Relaxed surfaces of Zr2C4HfW (P63mc)

Miller indices refer to the conventional cell with roughly a = 3.2 Å, c = 21.4 Å. A slab's termination, or an adsorbate's site, needn't be the most stable one. Unless it was free, the lattice is the bulk crystal's, which may come from another functional.

A (10-10) slab (32 C, 8 Hf, 8 W and 16 Zr atoms), relaxed in r2SCAN:
64
Lattice="3.229 0 0 0 21.3865 0 0 0 30.8461" pbc="T T F"
W 0 16.011 7.953
C 1.614 14.716 8.527
C 1.614 17.303 8.505
Zr 0 18.657 9.423
Hf 0 13.419 9.458
C 1.614 12.055 10.258
C 1.614 20.039 10.264
W 1.614 16.026 10.372
Zr 0 0.013 11.236
Zr 0 10.686 11.203
C 0 14.749 11.246
C 0 17.278 11.235
C 1.614 9.283 12.104
C 1.614 1.409 12.153
Hf 1.614 13.393 12.159
Zr 1.614 18.657 12.16
C 0 12.026 13.033
Zr 0 7.957 13.113
W 0 16.016 13.069
C 0 20.054 13.054
Hf 0 2.681 13.174
C 1.614 6.517 14.037
Zr 1.614 10.667 14
C 1.614 14.761 13.994
C 1.614 17.241 14.005
Zr 1.614 21.382 14.04
C 1.614 4.08 14.064
C 0 9.278 14.932
Hf 0 13.423 14.906
Zr 0 18.607 14.934
C 0 1.398 14.975
W 0 5.319 14.959
Hf 1.614 2.73 15.94
Zr 1.614 7.914 15.912
C 1.614 12.091 15.871
W 1.614 16.012 15.887
C 1.614 19.971 15.914
C 0 6.548 16.841
Zr 0 10.689 16.806
C 0 14.773 16.782
C 0 17.21 16.81
Zr 0 21.361 16.846
C 0 4.068 16.852
Hf 1.614 13.374 17.672
Zr 1.614 18.65 17.733
C 1.614 1.333 17.813
W 1.614 5.323 17.777
C 1.614 9.361 17.793
Hf 0 2.699 18.688
Zr 0 7.964 18.686
C 0 12.102 18.693
C 0 19.976 18.742
C 1.614 4.056 19.601
C 1.614 6.585 19.612
Zr 1.614 10.706 19.61
Zr 1.614 21.38 19.643
W 0 5.333 20.474
C 0 1.361 20.588
C 0 9.346 20.582
Hf 1.614 2.726 21.388
Zr 1.614 7.964 21.424
C 0 4.022 22.319
C 0 6.61 22.342
W 1.614 5.318 22.893

A (10-11) slab (32 C, 8 Hf, 8 W and 16 Zr atoms), relaxed in r2SCAN with the first 38 atoms held:
64
Lattice="3.229 0 0 1.6145 21.5685 0 0 0 29.9129" pbc="T T F"
C 1.614 8.382 11.839
Hf 3.229 1.744 11.911
C 3.229 16.361 11.942
Hf 1.614 12.467 12.373
Zr 3.229 20.478 12.48
Zr 3.229 6.889 12.583
C 1.614 2.957 13.009
Zr 1.614 17.613 13.046
C 3.229 11.014 13.123
C 1.614 5.395 13.328
C 3.229 0.169 13.585
W 3.229 14.912 13.632
Zr 1.614 9.513 13.867
W 3.229 4.067 14.095
C 3.229 18.864 14.149
C 1.614 13.56 14.396
C 3.229 8.019 14.611
Hf 1.614 1.381 14.683
C 1.614 15.998 14.715
Hf 3.229 12.105 15.146
Zr 1.614 20.116 15.253
Zr 1.614 6.526 15.356
C 3.229 2.594 15.782
Zr 3.229 17.25 15.818
C 1.614 10.651 15.896
C 3.229 5.033 16.101
W 1.614 14.549 16.405
C 3.229 21.375 16.358
Zr 3.229 9.15 16.639
W 1.614 3.705 16.867
C 1.614 18.502 16.922
C 3.229 13.197 17.168
C 1.614 7.657 17.384
Hf 3.229 1.018 17.456
C 3.229 15.636 17.487
Hf 1.614 11.742 17.918
Zr 3.229 19.753 18.026
Zr 3.229 6.164 18.129
Zr 1.614 18.263 7.616
W 3.229 15.591 8.468
C 3.229 19.489 8.462
C 1.614 14.225 8.871
C 1.614 16.769 9.266
Hf 3.229 12.824 9.672
Zr 1.614 20.849 9.706
C 1.614 11.367 10.322
Zr 3.229 18.018 10.304
C 1.614 0.543 10.712
W 1.614 15.285 10.893
Zr 3.229 9.905 11.116
C 1.614 19.303 11.332
C 3.229 13.906 11.615
C 1.614 2.219 18.534
C 3.229 10.304 18.717
C 1.614 4.7 18.87
C 1.614 20.989 19.141
Zr 1.614 8.776 19.396
W 3.229 3.357 19.568
Hf 1.614 0.653 20.126
C 3.229 7.306 20.184
Zr 1.614 5.834 20.846
C 3.229 1.813 21.224
C 3.229 4.375 21.588
W 1.614 3.021 21.964

A (10-12) slab (32 C, 8 Hf, 8 W and 16 Zr atoms), relaxed in r2SCAN with the first 27 atoms held:
64
Lattice="3.229 0 0 0 22.1057 0 0 0 27.8686" pbc="T T F"
Hf 1.614 11.339 11.598
C 1.614 4.203 11.659
C 0 15.256 11.659
C 0 9.803 12.16
W 0 2.789 12.252
Hf 1.614 0.05 12.5
Zr 1.614 8.221 12.709
Zr 0 19.273 12.709
Zr 1.614 16.359 12.911
W 0 13.606 13.154
C 0 6.645 13.261
C 0 1.116 13.742
C 1.614 12.169 13.742
Zr 1.614 5.071 13.813
C 1.614 20.384 13.963
C 0 17.462 14.163
Hf 0 10.632 14.303
C 0 3.496 14.364
C 1.614 14.548 14.364
C 1.614 9.095 14.865
W 1.614 2.082 14.958
Hf 0 21.449 15.205
Zr 0 7.513 15.415
Zr 1.614 18.566 15.415
Zr 0 15.652 15.616
W 1.614 12.899 15.86
C 1.614 5.938 15.966
Zr 1.614 17.664 7.597
W 0 14.913 8.144
C 1.614 13.514 8.344
C 0 18.737 8.569
C 1.614 22.03 8.786
Hf 0 12.04 8.974
C 1.614 15.996 9.068
C 1.614 10.512 9.433
Hf 0 0.804 9.828
Zr 1.614 20.127 9.825
Zr 0 8.973 10.021
Zr 0 17.152 10.25
C 1.614 7.377 10.522
W 1.614 14.316 10.492
C 0 12.863 11.044
C 1.614 2.004 11.11
Zr 0 5.849 11.143
C 0 21.131 11.202
C 1.614 18.209 11.467
C 1.614 0.39 16.437
Zr 0 4.383 16.498
C 0 11.676 16.694
C 0 19.599 16.765
C 0 13.248 16.941
Hf 1.614 9.859 17.001
C 1.614 16.806 16.962
C 1.614 2.831 17.057
W 0 1.416 17.584
C 0 8.431 17.599
Hf 1.614 20.785 17.913
Zr 0 17.799 18.036
Zr 1.614 6.781 18.101
C 0 5.274 18.693
C 0 21.824 19.069
Zr 1.614 3.711 19.158
C 0 2.198 19.723
W 1.614 0.821 19.963

A (1 1 -2 16) slab (80 C, 20 Hf, 20 W and 40 Zr atoms), relaxed in r2SCAN with the first 64 atoms held:
160
Lattice="5.5927 0 0 0 33.536 0 0 0 24.4311" pbc="T T F"
C 2.796 7.258 10.589
Zr 1.864 9.385 10.626
C 2.796 24.026 10.589
Zr 3.728 26.153 10.626
Hf 1.864 1.101 10.747
W 3.728 5.238 10.68
C 0.932 11.511 10.662
Zr 0 13.637 10.699
C 4.661 15.768 10.741
Hf 3.728 17.869 10.747
W 1.864 22.006 10.68
C 4.661 28.279 10.662
Zr 0 30.405 10.699
C 0.932 32.536 10.741
C 2.796 3.203 10.754
C 2.796 19.971 10.754
C 0 6.014 11.618
C 0 22.782 11.618
W 0.932 3.994 11.71
Zr 4.661 8.141 11.655
C 3.728 10.267 11.691
Zr 2.796 12.393 11.728
W 4.661 20.762 11.71
Zr 0.932 24.909 11.655
C 1.864 27.035 11.691
Zr 2.796 29.161 11.728
C 0 1.959 11.783
C 1.864 14.525 11.771
Hf 0.932 16.625 11.776
C 0 18.727 11.783
C 3.728 31.293 11.771
Hf 4.661 33.393 11.776
C 2.796 4.771 12.648
C 2.796 21.539 12.648
W 3.728 2.751 12.74
Zr 1.864 6.897 12.685
C 0.932 9.023 12.721
W 1.864 19.519 12.74
Zr 3.728 23.665 12.685
C 4.661 25.791 12.721
C 2.796 0.715 12.813
Zr 0 11.15 12.758
C 4.661 13.281 12.8
Hf 3.728 15.382 12.806
C 2.796 17.483 12.813
Zr 0 27.918 12.758
C 0.932 30.049 12.8
Hf 1.864 32.15 12.806
C 0 3.527 13.678
Zr 4.661 5.654 13.714
C 0 20.295 13.678
Zr 0.932 22.422 13.714
W 0.932 1.507 13.769
C 3.728 7.78 13.751
Zr 2.796 9.906 13.787
C 1.864 12.037 13.83
Hf 0.932 14.138 13.836
C 0 16.24 13.842
W 4.661 18.275 13.769
C 1.864 24.548 13.751
Zr 2.796 26.674 13.787
C 3.728 28.805 13.83
Hf 4.661 30.906 13.836
C 0 33.008 13.842
C 0.114 10.75 7.554
Zr 4.703 13.312 7.595
C 3.849 15.368 7.619
C 5.479 27.518 7.554
Zr 0.89 30.08 7.595
C 1.744 32.136 7.619
Zr 2.682 0.759 7.667
C 3.627 2.868 7.682
C 5.465 6.993 7.702
Zr 2.911 17.527 7.667
C 1.966 19.636 7.682
C 0.128 23.761 7.702
Hf 4.528 4.913 7.778
Hf 1.065 21.681 7.778
W 0.805 8.944 7.853
W 4.788 25.712 7.853
C 2.669 9.467 8.442
C 2.923 26.235 8.442
Zr 1.769 11.842 8.636
C 0.846 13.971 8.566
Zr 3.823 28.61 8.636
C 4.747 30.739 8.566
C 0.998 1.508 8.679
C 2.784 5.698 8.663
Zr 5.538 16.151 8.721
C 4.595 18.276 8.679
C 2.809 22.466 8.663
Zr 0.055 32.919 8.721
Hf 1.92 3.603 8.792
W 3.731 7.653 8.763
Hf 3.672 20.371 8.792
W 1.862 24.421 8.763
C 3.711 12.763 9.472
C 1.882 29.531 9.472
C 3.713 0.285 9.589
Hf 4.687 2.348 9.606
W 0.952 6.449 9.627
C 5.559 8.503 9.648
Zr 4.593 10.627 9.569
Zr 2.765 14.881 9.57
C 1.88 17.053 9.589
Hf 0.906 19.116 9.606
W 4.641 23.217 9.627
C 0.034 25.271 9.648
Zr 1 27.395 9.569
Zr 2.828 31.649 9.57
C 5.584 4.462 9.675
C 0.009 21.23 9.675
W 3.746 0.283 14.823
C 2.778 2.255 14.764
C 2.827 14.99 14.781
W 1.847 17.051 14.823
C 2.815 19.023 14.764
C 2.766 31.758 14.781
Zr 1.884 4.403 14.864
C 0.914 6.497 14.918
Zr 0.031 8.667 14.924
Hf 3.799 12.9 14.885
Zr 3.709 21.171 14.864
C 4.678 23.265 14.918
Zr 5.562 25.435 14.924
Hf 1.794 29.668 14.885
C 4.683 10.804 15.01
C 0.91 27.572 15.01
Zr 4.708 3.136 15.69
W 4.655 15.842 15.677
Zr 0.885 19.904 15.69
W 0.937 32.61 15.677
C 5.584 1.018 15.787
C 3.797 5.275 15.812
Zr 2.851 7.401 15.773
Hf 1.025 11.691 15.808
C 0.009 17.786 15.787
C 1.796 22.043 15.812
Zr 2.742 24.169 15.773
Hf 4.567 28.459 15.808
C 1.943 9.601 15.908
C 3.65 26.369 15.908
C 0.12 14.006 15.975
C 5.472 30.774 15.975
W 1.993 14.538 16.58
W 3.599 31.306 16.58
Zr 1.738 1.807 16.718
C 2.913 16.475 16.744
Zr 3.855 18.575 16.718
C 2.679 33.243 16.744
C 0.819 3.894 16.803
Zr 5.477 6.019 16.823
Hf 3.672 10.266 16.842
C 4.774 20.662 16.803
Zr 0.116 22.787 16.823
Hf 1.92 27.034 16.842
C 4.528 8.214 16.87
C 2.696 12.726 16.882
C 1.065 24.982 16.87
C 2.896 29.494 16.882
